Relaxed crystal structures

Tl2NiPdF6 (Fm-3m), relaxed in r2SCAN+U:
{"group": "Fm-3m", "cell": {"a": 8.384}, "sites": [["Tl", "8c", 0.25, 0.25, 0.25], ["Ni", "4a", 0, 0, 0], ["Pd", "4b", 0.5, 0.5, 0.5], ["F", "24e", 0.2394, 0, 0]]}

Tl2NiPdF6 (P4/mmm), relaxed in r2SCAN+U:
{"group": "P4/mmm", "cell": {"a": 4.211, "c": 8.364}, "sites": [["Tl", "2h", 0.5, 0.5, 0.2439], ["Ni", "1a", 0, 0, 0], ["Pd", "1b", 0, 0, 0.5], ["F", "2f", 0, 0.5, 0], ["F", "2e", 0, 0.5, 0.5], ["F", "2g", 0, 0, 0.2354]]}

Ag3NiF6 (P4/mmm), relaxed in r2SCAN+U:
{"group": "P4/mmm", "cell": {"a": 4.046, "c": 8.644}, "sites": [["Ag", "2h", 0.5, 0.5, 0.2117], ["Ni", "1a", 0, 0, 0], ["Ag", "1b", 0, 0, 0.5], ["F", "2f", 0, 0.5, 0], ["F", "2e", 0, 0.5, 0.5], ["F", "2g", 0, 0, 0.224]]}

Tl2NiPdF6 (P4/mmm), relaxed in r2SCAN+U:
{"group": "P4/mmm", "cell": {"a": 4.212, "c": 16.705}, "sites": [["Tl", "1c", 0.5, 0.5, 0], ["Tl", "1d", 0.5, 0.5, 0.5], ["Tl", "2h", 0.5, 0.5, 0.2423], ["Ni", "2g", 0, 0, 0.1194], ["Pd", "2g", 0, 0, 0.3701], ["F", "1a", 0, 0, 0], ["F", "1b", 0, 0, 0.5], ["F", "2g", 0, 0, 0.2371], ["F", "4i", 0, 0.5, 0.1206], ["F", "4i", 0, 0.5, 0.3718]]}
